Relaxed structures: Pnma LaScO3(001) on Pnma GdScO3(001)

1 cell of LaScO3(001) on 1 of GdScO3(001), with [100] along [100]; the film is strained by −0.8% and −2.1% in the plane and +1.1% along its normal. The learned potential PET-MAD placed the film on the substrate, for up to three pairs of terminations. DFT then relaxed up to 6 Å on each side of the interface, with the rest of the substrate held and the rest of the film rigid, and the same atoms of each slab alone.

The interface (14 Gd, 14 La, 84 O and 28 Sc atoms), relaxed in r2SCAN+rVV10:
140
Lattice="5.7402 0 0 0 7.9097 0 0 0 51.2" pbc="T T F"
O 2.095 0.186 6.699
O 2.091 3.765 6.693
O 0.332 5.931 6.954
Gd 3.09 1.98 7.425
Sc 0.225 3.996 7.47
Gd 2.606 5.934 7.473
Sc 0.225 7.867 7.475
O 5.368 1.976 7.745
O 4.079 4.5 8.538
O 4.083 7.359 8.54
O 1.089 4.39 9.227
O 1.095 7.461 9.225
O 2.531 1.977 9.495
Gd 5.375 5.927 10.006
Sc 2.909 3.97 10.168
Sc 2.911 7.892 10.169
Gd 0.374 1.979 10.281
O 3.208 5.932 10.873
O 4.622 0.579 11.212
O 4.623 3.38 11.211
O 1.757 0.512 11.826
O 1.757 3.443 11.826
O 0.299 5.932 12.187
Gd 3.228 1.977 12.767
Sc 0 0 12.867
Sc 0 3.955 12.867
Gd 2.512 5.932 12.966
O 5.441 1.977 13.547
O 3.983 4.467 13.908
O 3.983 7.398 13.908
O 1.113 4.467 14.551
O 1.113 7.398 14.551
O 2.571 1.977 14.912
Gd 5.382 5.932 15.493
Sc 2.87 0 15.592
Sc 2.87 3.955 15.592
Gd 0.358 1.977 15.692
O 3.169 5.932 16.272
O 4.627 0.512 16.633
O 4.627 3.443 16.633
O 1.757 0.512 17.277
O 1.757 3.443 17.277
O 0.299 5.932 17.638
Gd 3.228 1.977 18.218
Sc 0 0 18.318
Sc 0 3.955 18.318
Gd 2.512 5.932 18.418
O 5.441 1.977 18.998
O 3.983 4.467 19.359
O 3.983 7.398 19.359
O 1.115 4.469 19.991
O 1.115 7.395 19.991
O 2.572 1.977 20.364
Gd 5.369 5.932 20.921
Sc 2.862 3.956 21.036
Sc 2.862 7.907 21.036
Gd 0.359 1.976 21.146
O 3.162 5.931 21.726
O 4.619 0.493 22.062
O 4.619 3.458 22.062
O 1.752 0.516 22.703
O 1.752 3.437 22.704
O 0.305 5.93 23.079
Gd 3.221 1.976 23.671
Sc 5.737 3.966 23.724
Sc 5.737 7.895 23.724
Gd 2.533 5.929 23.885
O 5.458 1.975 24.336
O 3.988 4.41 24.824
O 3.989 7.448 24.824
O 1.15 4.414 25.395
O 1.15 7.445 25.394
O 2.672 1.975 25.882
Sc 2.85 0.004 26.513
Sc 2.85 3.945 26.514
La 5.455 5.93 26.525
La 0.232 1.975 26.614
O 3.018 5.929 27.11
O 4.536 0.397 27.719
O 4.536 3.552 27.719
O 1.674 0.415 28.208
O 1.674 3.533 28.209
O 0.159 5.929 28.855
La 3.093 1.974 29.354
Sc 5.727 3.95 29.406
La 2.622 5.929 29.44
Sc 5.727 7.908 29.405
O 5.554 1.974 29.967
O 4.033 4.354 30.584
O 4.033 7.504 30.584
O 1.163 4.365 31.085
O 1.165 7.492 31.082
O 2.675 1.974 31.684
La 5.488 5.93 32.215
La 0.23 1.975 32.314
Sc 2.86 3.95 32.264
Sc 2.859 7.907 32.265
O 3.042 5.929 32.844
O 4.556 0.408 33.443
O 4.554 3.539 33.446
O 1.685 0.411 33.952
O 1.683 3.536 33.951
O 0.174 5.929 34.553
La 3.1 1.974 35.084
Sc 5.73 3.951 35.133
Sc 5.729 7.907 35.132
La 2.619 5.929 35.182
O 5.546 1.974 35.712
O 4.035 4.364 36.312
O 4.033 7.494 36.313
O 1.163 4.365 36.822
O 1.165 7.492 36.818
O 2.675 1.974 37.421
Sc 2.86 3.95 38
La 5.488 5.93 37.952
Sc 2.859 7.907 38.001
La 0.23 1.975 38.05
O 3.042 5.929 38.58
O 4.556 0.408 39.179
O 4.554 3.539 39.182
O 1.675 0.439 39.666
O 1.673 3.509 39.666
O 0.194 5.93 40.285
La 3.081 1.977 40.846
Sc 0.01 3.961 40.87
La 2.618 5.93 40.89
Sc 0.011 7.899 40.87
O 5.499 1.975 41.443
O 3.972 4.281 41.939
O 3.977 7.57 41.943
O 1.254 4.286 42.508
O 1.26 7.572 42.505
O 2.672 1.978 43.602
La 0.182 1.98 43.728
Sc 3.114 4.037 43.703
Sc 3.114 7.828 43.703
La 0.208 5.935 43.95
O 2.573 5.932 44.351
O 4.921 0.076 44.586
O 4.919 3.878 44.586

The strained slab of Pnma LaScO3(001) alone (14 La, 42 O and 14 Sc atoms), relaxed in r2SCAN+rVV10:
70
Lattice="5.7402 0 0 0 7.9097 0 0 0 32" pbc="T T F"
O 0.799 4.017 6.54
O 0.799 7.836 6.539
O 3.151 1.972 6.803
La 5.527 1.972 7.199
Sc 2.612 0.073 7.413
Sc 2.612 3.87 7.414
La 5.528 5.926 7.401
O 3.016 5.927 7.535
O 4.456 0.276 8.615
O 4.456 3.668 8.616
O 1.736 0.341 9.171
O 1.736 3.602 9.172
O 0.227 5.926 9.688
La 3.1 1.971 10.238
Sc 5.722 3.945 10.259
La 2.666 5.926 10.26
Sc 5.722 7.907 10.259
O 5.542 1.971 10.82
O 4.045 4.382 11.46
O 4.046 7.47 11.46
O 1.168 7.489 11.949
O 1.166 4.362 11.953
O 2.678 1.971 12.552
Sc 2.862 3.947 13.132
La 5.491 5.926 13.083
Sc 2.862 7.904 13.132
La 0.233 1.972 13.181
O 3.045 5.926 13.712
O 4.559 0.405 14.311
O 4.557 3.536 14.314
O 1.688 0.408 14.819
O 1.686 3.533 14.819
O 0.177 5.926 15.42
La 3.103 1.971 15.951
Sc 5.733 3.947 16.001
La 2.621 5.926 16.049
Sc 5.732 7.904 15.999
O 5.549 1.97 16.58
O 4.037 4.36 17.18
O 4.036 7.491 17.181
O 1.166 4.362 17.689
O 1.168 7.489 17.685
O 2.678 1.971 18.288
La 5.491 5.926 18.819
La 0.233 1.972 18.918
Sc 2.862 3.947 18.868
Sc 2.862 7.904 18.868
O 3.045 5.926 19.448
O 4.559 0.405 20.047
O 4.557 3.536 20.05
O 1.678 0.436 20.534
O 1.676 3.506 20.534
O 0.197 5.927 21.152
La 3.084 1.974 21.714
Sc 0.013 3.958 21.737
Sc 0.014 7.896 21.737
La 2.621 5.927 21.757
O 5.502 1.972 22.311
O 3.975 4.278 22.806
O 3.98 7.567 22.811
O 1.257 4.283 23.375
O 1.263 7.569 23.372
O 2.675 1.975 24.469
La 0.185 1.977 24.595
Sc 3.117 4.034 24.57
Sc 3.117 7.825 24.57
La 0.211 5.932 24.817
O 2.576 5.929 25.219
O 4.924 0.073 25.454
O 4.922 3.874 25.453

The interface (14 Gd, 14 La, 84 O and 28 Sc atoms), relaxed in r2SCAN+rVV10:
140
Lattice="5.7402 0 0 0 7.9097 0 0 0 51.2" pbc="T T F"
O 2.095 0.186 6.584
O 2.091 3.765 6.578
O 0.332 5.931 6.838
Gd 3.09 1.98 7.309
Sc 0.225 3.996 7.354
Gd 2.606 5.934 7.358
Sc 0.225 7.867 7.36
O 5.368 1.976 7.63
O 4.079 4.5 8.423
O 4.083 7.359 8.425
O 1.089 4.39 9.111
O 1.095 7.461 9.11
O 2.531 1.977 9.38
Gd 5.375 5.927 9.891
Sc 2.909 3.97 10.053
Sc 2.911 7.892 10.053
Gd 0.374 1.979 10.166
O 3.208 5.932 10.758
O 4.622 0.579 11.096
O 4.623 3.38 11.095
O 1.757 0.512 11.71
O 1.757 3.443 11.71
O 0.299 5.932 12.071
Gd 3.228 1.977 12.652
Sc 0 0 12.751
Sc 0 3.955 12.751
Gd 2.512 5.932 12.851
O 5.441 1.977 13.431
O 3.983 4.467 13.792
O 3.983 7.398 13.792
O 1.113 4.467 14.436
O 1.113 7.398 14.436
O 2.571 1.977 14.797
Gd 5.382 5.932 15.377
Sc 2.87 0 15.477
Sc 2.87 3.955 15.477
Gd 0.358 1.977 15.576
O 3.169 5.932 16.157
O 4.627 0.512 16.518
O 4.627 3.443 16.518
O 1.757 0.512 17.162
O 1.757 3.443 17.162
O 0.299 5.932 17.522
Gd 3.228 1.977 18.103
Sc 0 0 18.203
Sc 0 3.955 18.203
Gd 2.512 5.932 18.302
O 5.441 1.977 18.883
O 3.983 4.467 19.243
O 3.983 7.398 19.243
O 1.124 4.495 19.836
O 1.088 7.422 19.902
O 2.556 1.958 20.26
Gd 5.391 5.913 20.826
Sc 2.861 0.005 20.897
Sc 2.817 3.932 20.882
Gd 0.296 1.905 21.079
O 3.143 5.918 21.444
O 4.544 3.385 21.98
O 4.587 0.394 22.11
O 1.542 3.375 22.515
O 1.73 0.448 22.622
O 0.306 5.846 22.975
Gd 3.122 2.089 23.486
Gd 2.693 6.034 23.591
Sc 5.61 3.983 23.731
Sc 0.056 7.836 23.784
O 3.606 4.215 24.398
O 5.216 1.852 24.508
O 4.349 6.944 24.973
O 1.509 7.009 25.197
O 2.175 2.017 25.536
O 0.446 4.285 25.748
Sc 0.254 2.228 26.406
Sc 0.092 6.242 26.453
La 3.152 0.257 26.614
La 2.843 4.163 26.626
O 5.714 0.327 27.127
O 4.299 2.659 27.705
O 4.277 5.784 27.764
O 1.39 5.846 28.084
O 1.375 2.677 28.181
O 2.865 0.28 28.933
La 5.697 4.247 29.308
La 0.375 0.297 29.427
Sc 3.045 2.267 29.41
Sc 3.034 6.202 29.409
O 3.19 4.235 29.951
O 4.723 1.868 30.58
O 4.722 6.614 30.579
O 1.849 1.844 31.069
O 1.85 6.627 31.073
O 0.338 4.236 31.672
La 3.265 0.282 32.203
Sc 0.154 2.26 32.252
La 2.784 4.237 32.302
Sc 0.154 6.212 32.252
O 5.711 0.281 32.832
O 4.197 2.67 33.431
O 4.2 5.801 33.434
O 1.328 2.673 33.939
O 1.33 5.798 33.939
O 2.84 0.281 34.54
Sc 3.024 2.259 35.119
La 5.653 4.236 35.071
Sc 3.024 6.213 35.121
La 0.395 0.282 35.17
O 3.208 4.236 35.7
O 4.721 1.847 36.301
O 4.719 6.626 36.3
O 1.849 1.844 36.806
O 1.85 6.627 36.809
O 0.338 4.236 37.408
La 3.265 0.282 37.939
Sc 0.154 2.26 37.989
La 2.784 4.237 38.038
Sc 0.154 6.212 37.988
O 5.711 0.281 38.568
O 4.197 2.67 39.167
O 4.2 5.801 39.17
O 1.344 5.741 39.615
O 1.301 2.671 39.699
O 2.859 0.3 40.25
Sc 2.988 2.252 40.848
Sc 3.015 6.227 40.826
La 0.319 0.283 40.895
La 5.666 4.246 40.853
O 3.192 4.239 41.384
O 4.775 1.973 41.954
O 4.584 6.558 42.196
O 1.632 6.748 42.229
O 1.833 1.896 42.618
O 0.305 4.236 43.462
Sc 5.713 2.184 43.707
La 2.918 4.13 43.704
Sc 0.476 6.293 43.741
La 3.217 0.197 43.781
O 5.65 0.225 44.248
O 3.912 2.366 44.635
O 2.288 6.135 44.708

The strained slab of Pnma LaScO3(001) alone (14 La, 42 O and 14 Sc atoms), relaxed in r2SCAN+rVV10:
70
Lattice="5.7402 0 0 0 7.9097 0 0 0 33.6" pbc="T T F"
O 2.202 2.166 7.272
O 2.202 6.256 7.273
O 5.59 4.211 7.536
La 3.213 4.211 7.932
La 3.212 0.256 8.135
Sc 0.389 2.312 8.147
Sc 0.389 6.109 8.147
O 5.726 0.256 8.269
O 4.285 2.514 9.348
O 4.285 5.908 9.349
O 1.266 2.581 9.904
O 1.265 5.841 9.905
O 2.774 0.256 10.422
La 0.335 0.256 10.994
Sc 3.02 2.237 10.992
La 5.641 4.21 10.973
Sc 3.019 6.185 10.993
O 3.2 4.21 11.554
O 4.695 1.799 12.194
O 4.695 6.621 12.193
O 1.832 1.818 12.683
O 1.834 6.601 12.686
O 0.322 4.21 13.285
La 3.249 0.256 13.817
Sc 0.138 2.234 13.866
La 2.767 4.211 13.915
Sc 0.138 6.186 13.865
O 5.695 0.255 14.445
O 4.181 2.644 15.044
O 4.184 5.775 15.047
O 1.312 2.647 15.553
O 1.314 5.772 15.552
O 2.824 0.255 16.154
Sc 3.008 2.233 16.733
La 5.637 4.21 16.685
Sc 3.008 6.187 16.735
La 0.379 0.256 16.783
O 3.192 4.21 17.313
O 4.704 1.82 17.915
O 4.703 6.6 17.913
O 1.832 1.818 18.419
O 1.834 6.601 18.423
O 0.322 4.21 19.022
La 3.249 0.256 19.553
Sc 0.138 2.234 19.602
Sc 0.138 6.186 19.601
La 2.767 4.211 19.651
O 5.695 0.255 20.181
O 4.181 2.644 20.78
O 4.184 5.775 20.783
O 1.328 5.714 21.229
O 1.284 2.644 21.312
O 2.843 0.273 21.863
Sc 2.999 6.201 22.439
La 0.302 0.257 22.509
Sc 2.972 2.226 22.462
La 5.65 4.219 22.466
O 3.176 4.213 22.997
O 4.758 1.947 23.568
O 4.567 6.532 23.81
O 1.615 6.722 23.842
O 1.817 1.87 24.231
O 0.289 4.209 25.076
Sc 5.697 2.158 25.32
La 2.902 4.104 25.317
La 3.201 0.17 25.394
Sc 0.46 6.267 25.355
O 5.633 0.198 25.862
O 3.896 2.34 26.248
O 2.272 6.109 26.321
